Relaxed structures: Fm-3m Au(111) on P63/mmc MnTe(10-10)

11 cells of Au(111) on 3 of MnTe(10-10), with [2-31] along [1-21-3]; the film is strained by +3.5% and −2.8% in the plane and −0.5% along its normal. The learned potential PET-MAD placed the film on the substrate, for up to three pairs of terminations. DFT then relaxed up to 6 Å on each side of the interface, with the rest of the substrate held and the rest of the film rigid, and the same atoms of each slab alone.

The interface (Au55Mn42Te42), relaxed in r2SCAN+rVV10:
139
Lattice="4.1127 6.5714 0 -8.2253 6.5714 0 0 0 50.4" pbc="T T F"
Te -2.048 1.645 7.257
Te -6.161 8.217 7.257
Te -2.048 8.217 7.257
Mn 0.006 0.162 8.654
Mn 0.007 3.128 8.657
Mn -4.107 6.733 8.654
Mn 0.005 6.733 8.654
Mn -4.106 9.7 8.657
Mn 0.007 9.7 8.657
Te -6.166 4.931 9.721
Te -2.053 4.931 9.721
Te 2.06 4.931 9.721
Te 0 1.643 11.12
Te -4.113 8.214 11.12
Te 0 8.214 11.12
Mn -2.058 3.305 12.278
Mn 2.054 3.305 12.278
Mn -6.17 6.56 12.281
Mn -2.057 6.56 12.281
Mn 2.055 6.56 12.281
Mn -2.059 9.876 12.278
Te -4.113 4.928 13.526
Te 0 4.928 13.526
Te -4.113 11.5 13.526
Te -2.056 1.643 14.713
Te -6.169 8.214 14.713
Te -2.056 8.214 14.713
Mn 0 0 15.9
Mn -4.113 3.286 15.9
Mn 0 3.286 15.9
Mn -4.113 6.571 15.9
Mn 0 6.571 15.9
Mn -4.113 9.857 15.9
Te -6.169 4.929 17.088
Te -2.056 4.928 17.088
Te 2.056 4.928 17.088
Te 0 1.643 18.275
Te -4.113 8.214 18.275
Te 0 8.214 18.275
Mn -2.056 3.286 19.462
Mn 2.056 3.286 19.462
Mn -6.169 6.571 19.462
Mn -2.056 6.571 19.462
Mn 2.056 6.571 19.462
Mn -2.056 9.857 19.462
Te -4.113 4.928 20.649
Te 0 4.928 20.649
Te -4.113 11.5 20.649
Te -2.056 1.643 21.837
Te -6.169 8.214 21.837
Te -2.056 8.214 21.837
Mn 0 0 23.024
Mn -4.113 3.286 23.024
Mn 0 3.286 23.024
Mn -4.113 6.571 23.024
Mn 0 6.571 23.024
Mn -4.113 9.857 23.024
Te -6.169 4.929 24.211
Te -2.056 4.928 24.211
Te 2.056 4.928 24.211
Te 0 1.643 25.398
Te -4.113 8.214 25.398
Te 0 8.214 25.398
Mn -2.058 6.552 26.543
Mn -6.174 6.565 26.582
Mn 2.059 6.558 26.596
Mn -2.052 3.272 26.68
Mn 2.048 3.286 26.685
Mn -2.059 9.855 26.665
Te -4.11 4.939 27.745
Te -0.022 4.953 27.762
Te -4.101 11.5 27.778
Te -2.055 1.648 29.224
Te -6.176 8.292 29.233
Te -2.057 8.349 29.293
Mn -4.076 6.535 29.97
Mn -0.051 6.49 30.067
Mn -4.077 13.062 30.058
Mn -0.015 2.831 31.147
Mn -4.073 9.501 31.1
Te -2.072 4.866 31.183
Te 2.056 4.94 31.222
Mn 0.055 9.294 31.168
Te -6.04 5.042 31.337
Au -0.521 7.455 33.176
Au 0.185 1.284 33.341
Au -2.357 2.49 33.41
Au -3.154 8.495 33.419
Au -5.766 9.56 33.387
Au -5.395 6.756 33.508
Au 2.022 6.186 33.62
Au -0.114 4.226 33.686
Au -2.659 5.651 33.685
Au -0.825 10.255 33.654
Au -3.584 11.45 33.672
Au -4.452 5.33 35.922
Au 0.357 5.925 35.912
Au -7.09 6.502 35.91
Au -2.2 7.151 35.933
Au 2.655 7.675 35.912
Au -4.83 8.284 35.886
Au 0.056 8.853 35.917
Au -5.243 11.241 35.923
Au 0.795 2.851 35.953
Au -1.85 4.067 35.956
Au -2.581 10.066 35.966
Au -0.888 2.674 38.268
Au -3.505 3.869 38.268
Au 1.355 4.466 38.268
Au -6.122 5.064 38.268
Au -1.262 5.661 38.268
Au 3.598 6.258 38.268
Au -3.879 6.856 38.268
Au 0.981 7.453 38.268
Au -6.496 8.051 38.268
Au -1.636 8.648 38.268
Au -4.253 9.843 38.268
Au 0.094 1.277 40.623
Au -2.523 2.471 40.623
Au -0.28 4.263 40.623
Au -2.897 5.458 40.623
Au 1.964 6.056 40.623
Au -5.514 6.653 40.623
Au -0.654 7.251 40.623
Au -3.271 8.445 40.623
Au -5.888 9.64 40.623
Au -1.028 10.238 40.623
Au -3.645 11.432 40.623
Au 0.701 2.871 43.034
Au -1.917 4.066 43.034
Au -4.534 5.261 43.034
Au 0.327 5.858 43.034
Au -7.151 6.455 43.034
Au -2.29 7.053 43.034
Au 2.57 7.65 43.034
Au -4.908 8.248 43.034
Au -0.047 8.845 43.034
Au -2.664 10.04 43.034
Au -5.281 11.235 43.034

The strained slab of Fm-3m Au(111) alone (Au55), relaxed in r2SCAN+rVV10:
55
Lattice="4.1127 6.5714 0 -8.2253 6.5714 0 0 0 23.04" pbc="T T F"
Au 0.189 1.313 6.801
Au -2.427 2.513 6.8
Au -0.184 4.302 6.8
Au -2.799 5.501 6.799
Au 2.057 6.094 6.8
Au -5.417 6.693 6.799
Au -0.557 7.295 6.801
Au -3.174 8.489 6.799
Au -5.793 9.677 6.8
Au -0.931 10.282 6.798
Au -3.55 11.472 6.799
Au 0.757 2.91 9.182
Au -1.86 4.107 9.182
Au -4.477 5.301 9.182
Au 0.383 5.898 9.181
Au -7.094 6.494 9.182
Au -2.234 7.093 9.182
Au 2.626 7.689 9.182
Au -4.851 8.287 9.182
Au 0.009 8.887 9.182
Au -2.608 10.08 9.181
Au -5.225 11.274 9.182
Au -0.899 2.711 11.523
Au -3.516 3.906 11.523
Au 1.345 4.503 11.523
Au -6.133 5.101 11.523
Au -1.273 5.698 11.523
Au 3.588 6.296 11.523
Au -3.89 6.893 11.523
Au 0.971 7.49 11.523
Au -6.507 8.088 11.523
Au -1.647 8.685 11.523
Au -4.264 9.88 11.523
Au 0.084 1.314 13.878
Au -2.534 2.509 13.878
Au -0.29 4.301 13.878
Au -2.908 5.495 13.878
Au 1.953 6.093 13.878
Au -5.525 6.69 13.878
Au -0.664 7.288 13.878
Au -3.281 8.482 13.878
Au -5.898 9.677 13.878
Au -1.038 10.275 13.878
Au -3.655 11.47 13.878
Au 0.69 2.908 16.29
Au -1.927 4.103 16.29
Au 2.933 4.7 16.29
Au -4.544 5.298 16.29
Au 0.316 5.895 16.29
Au -7.161 6.492 16.29
Au -2.301 7.09 16.29
Au 2.559 7.687 16.29
Au -4.918 8.285 16.29
Au -0.058 8.882 16.29
Au -2.675 10.077 16.29
